Relaxed crystal structures

CsNb4O6 (P4/mmm), relaxed in r2SCAN:
{"group": "P4/mmm", "cell": {"a": 4.186, "c": 8.416}, "sites": [["Cs", "1a", 0, 0, 0], ["Nb", "2e", 0, 0.5, 0.5], ["Nb", "2h", 0.5, 0.5, 0.2442], ["O", "1b", 0, 0, 0.5], ["O", "1c", 0.5, 0.5, 0], ["O", "4i", 0, 0.5, 0.2527]]}

CsNb3O6 (P-62m), relaxed in r2SCAN:
{"group": "P-62m", "cell": {"a": 5.114, "c": 7.595}, "sites": [["Cs", "1b", 0, 0, 0.5], ["Nb", "1a", 0, 0, 0], ["Nb", "2c", "1/3", "2/3", 0], ["O", "6i", 0.3326, 0, 0.1589]]}

CsNb2O4 (Pmm2), relaxed in PBEsol:
{"group": "Pmm2", "cell": {"a": 5.893, "b": 7.33, "c": 5.113}, "sites": [["Cs", "1b", 0, 0.5, 0.263], ["Cs", "1d", 0.5, 0.5, 0.6999], ["Nb", "1a", 0, 0, 0.32], ["Nb", "1c", 0.5, 0, 0.3188], ["Nb", "2e", 0.2495, 0, 0.82], ["O", "2g", 0, 0.165, -0.0143], ["O", "2h", 0.5, 0.1653, -0.0115], ["O", "4i", 0.2495, 0.1666, 0.487]]}

CsNb2O4 (Pmc21), relaxed in r2SCAN:
{"group": "Pmc2_1", "cell": {"a": 7.465, "b": 5.922, "c": 5.132}, "sites": [["Cs", "2b", 0.5, 0.2604, 0.28], ["Nb", "2a", 0, 0.1217, 0.3861], ["Nb", "2a", 0, 0.6286, 0.3792], ["O", "4c", 0.1636, 0.1248, 0.0488], ["O", "4c", 0.1637, 0.6207, 0.0485]]}

Nb4O5 (I4/mmm), relaxed in r2SCAN:
{"group": "I4/mmm", "cell": {"a": 7.88, "c": 3.868}, "sites": [["Nb", "8i", 0.2586, 0, 0], ["O", "2a", 0, 0, 0], ["O", "8j", 0.166, 0.5, 0]]}

Nb3O2 (P4/mmm), relaxed in r2SCAN:
{"group": "P4/mmm", "cell": {"a": 4.149, "c": 4.224}, "sites": [["Nb", "1c", 0.5, 0.5, 0], ["Nb", "2e", 0, 0.5, 0.5], ["O", "2f", 0, 0.5, 0]]}
